Relaxed surfaces of CsNaCa2Re2O10 (P21/m)

Miller indices refer to the conventional cell with roughly a = 11.0 Å, b = 5.6 Å, c = 8.7 Å, beta = 108.4°. A slab's termination, or an adsorbate's site, needn't be the most stable one. Unless it was free, the lattice is the bulk crystal's, which may come from another functional.

A (001) slab (8 Ca, 4 Cs, 4 Na, 40 O and 8 Re atoms), relaxed in r2SCAN:
64
Lattice="5.6532 0 0 0 10.963 0 0 0 32.0668" pbc="T T F"
O 4.24 1.257 8.167
O 4.24 6.417 8.367
Cs 1.413 3.93 8.56
Na 1.413 9.295 9.666
Re 4.24 1.124 9.881
Re 4.24 6.562 10.081
O 2.99 10.821 10.363
O 5.49 10.821 10.363
O 3.003 2.338 10.476
O 5.477 2.338 10.476
O 2.985 7.827 10.556
O 5.495 7.827 10.556
O 2.998 5.359 10.683
O 5.482 5.359 10.683
Ca 1.413 1.135 11.793
Ca 4.24 9.372 11.897
Ca 4.24 3.791 12.007
Ca 1.413 6.548 12.04
O 0.177 10.558 13.176
O 2.65 10.558 13.176
O 0.174 2.586 13.269
O 2.652 2.586 13.269
O 0.168 8.094 13.444
O 2.659 8.094 13.444
O 0.17 5.063 13.526
O 2.657 5.063 13.526
Re 1.413 9.393 13.845
Re 1.413 3.755 13.926
Na 4.24 6.604 14.255
Cs 4.24 1.002 15.316
O 1.413 3.516 15.629
O 1.413 9.655 15.552
O 4.24 3.959 16.438
O 4.24 8.783 16.515
Cs 1.413 6.473 16.75
Na 1.413 0.871 17.812
Re 4.24 3.72 18.141
Re 4.24 9.045 18.221
O 2.996 2.412 18.541
O 5.483 2.412 18.541
O 2.994 10.344 18.623
O 5.486 10.344 18.623
O 3.001 4.888 18.798
O 5.479 4.888 18.798
O 3.003 7.88 18.891
O 5.476 7.88 18.891
Ca 4.24 0.927 20.026
Ca 1.413 3.684 20.06
Ca 1.413 9.066 20.169
Ca 4.24 6.34 20.273
O 0.172 2.116 21.383
O 2.655 2.116 21.383
O 0.158 10.611 21.511
O 2.668 10.611 21.511
O 0.177 5.137 21.59
O 2.65 5.137 21.59
O 0.163 7.617 21.704
O 2.663 7.617 21.704
Re 1.413 0.913 21.985
Re 1.413 6.351 22.186
Na 4.24 9.143 22.4
Cs 4.24 3.545 23.507
O 1.413 1.058 23.699
O 1.413 6.218 23.9

A (10-1) slab (8 Ca, 4 Cs, 4 Na, 40 O and 8 Re atoms), relaxed in r2SCAN:
64
Lattice="5.6532 0 0 0 11.7927 0 0 0 31.4938" pbc="T T F"
O 4.24 5.475 8.488
O 0.143 11.135 8.948
O 2.684 11.135 8.948
O 3.005 2.977 9.249
O 5.475 2.977 9.249
Ca 4.24 0.976 9.345
Cs 4.24 8.637 9.414
Re 4.24 4.243 9.689
Re 1.413 11.346 10.202
O 0.185 0.718 11.032
O 2.641 0.718 11.032
Ca 1.413 2.851 11.033
O 2.988 4.767 10.954
O 5.492 4.767 10.954
O 1.413 9.858 11.08
Na 1.413 6.387 11.372
O 4.24 9.632 12.282
Na 4.24 1.323 12.712
O 2.999 7.079 12.836
O 5.481 7.079 12.836
Ca 4.24 4.924 12.962
O 0.169 2.934 13.178
O 2.658 2.934 13.178
Re 4.24 8.32 13.403
Cs 1.413 11.276 14.228
Re 1.413 3.595 14.362
O 0.18 4.91 14.683
O 2.647 4.91 14.683
O 2.999 8.754 14.667
O 5.48 8.754 14.667
Ca 1.413 6.969 14.759
O 4.24 1.344 15.712
O 1.413 2.614 15.782
Ca 4.24 8.781 16.735
O 0.173 6.997 16.826
O 2.654 6.997 16.826
O 3.006 10.841 16.811
O 5.473 10.841 16.811
Re 4.24 0.363 17.132
Cs 4.24 4.475 17.266
Re 1.413 7.431 18.091
O 2.995 1.024 18.315
O 5.484 1.024 18.315
Ca 1.413 10.827 18.532
O 0.173 8.671 18.657
O 2.654 8.671 18.657
Na 1.413 2.635 18.781
O 1.413 6.119 19.212
Na 4.24 9.363 20.122
O 4.24 5.893 20.413
Ca 4.24 1.107 20.461
O 3.012 3.24 20.462
O 5.468 3.24 20.462
O 0.162 10.984 20.54
O 2.665 10.984 20.54
Re 4.24 4.405 21.291
Re 1.413 11.507 21.805
Ca 1.413 2.982 22.149
Cs 1.413 7.114 22.08
O 0.179 0.981 22.245
O 2.648 0.981 22.245
O 2.97 4.616 22.546
O 5.51 4.616 22.546
O 1.413 10.276 23.006

A (100) slab (8 Ca, 4 Cs, 4 Na, 40 O and 8 Re atoms), relaxed in r2SCAN with the first 32 atoms held:
64
Lattice="5.6532 0 0 0 8.5739 0 0 0 36.6927" pbc="T T F"
Cs 1.413 2.6 13.134
O 0.172 7.698 13.569
O 2.655 7.698 13.569
Ca 4.24 5.917 14.348
Re 1.413 7.708 14.942
O 3.002 4.028 15.271
O 5.478 4.028 15.271
O 4.24 1.5 15.499
O 1.413 0.702 15.647
O 0.175 6.748 15.876
O 2.652 6.748 15.876
Re 4.24 3.068 16.205
Ca 1.413 4.859 16.799
O 2.998 3.078 17.578
O 5.482 3.078 17.578
Cs 4.24 8.176 18.013
O 0.175 5.693 18.68
O 2.651 5.693 18.68
Na 1.413 1.967 18.87
Ca 4.24 4.105 19.426
Re 1.413 5.994 19.986
O 1.413 7.704 20.235
O 2.993 2.36 20.526
O 5.487 2.36 20.526
O 0.166 5.23 21.111
O 2.661 5.23 21.111
O 4.24 8.46 21.402
Re 4.24 1.596 21.65
Ca 1.413 3.485 22.21
Na 4.24 5.623 22.767
O 3.002 1.897 22.957
O 5.478 1.897 22.957
O 0.158 0.022 8.125
O 2.669 0.022 8.125
Na 1.413 4.279 8.991
Ca 4.24 7.416 9.22
Re 1.413 0.435 9.309
O 1.413 2.157 9.499
O 3.004 5.466 9.999
O 5.475 5.466 9.999
O 0.18 8.342 10.596
O 2.646 8.342 10.596
O 4.24 3.014 11.006
Re 4.24 4.732 11.168
Ca 1.413 6.716 11.729
Na 4.24 0.27 12.244
O 2.997 5.084 12.45
O 5.483 5.084 12.45
Cs 1.413 7.948 23.57
O 0.17 4.462 24.146
O 2.657 4.462 24.146
Ca 4.24 2.719 24.837
Re 1.413 4.457 25.509
O 3.015 0.867 25.579
O 5.465 0.867 25.579
O 4.24 6.886 25.821
O 1.413 6.024 26.206
O 0.177 3.502 26.482
O 2.649 3.502 26.482
Re 4.24 8.451 26.57
Ca 1.413 1.392 27.042
O 2.979 8.458 27.854
O 5.501 8.458 27.854
Cs 4.24 5.317 28.233
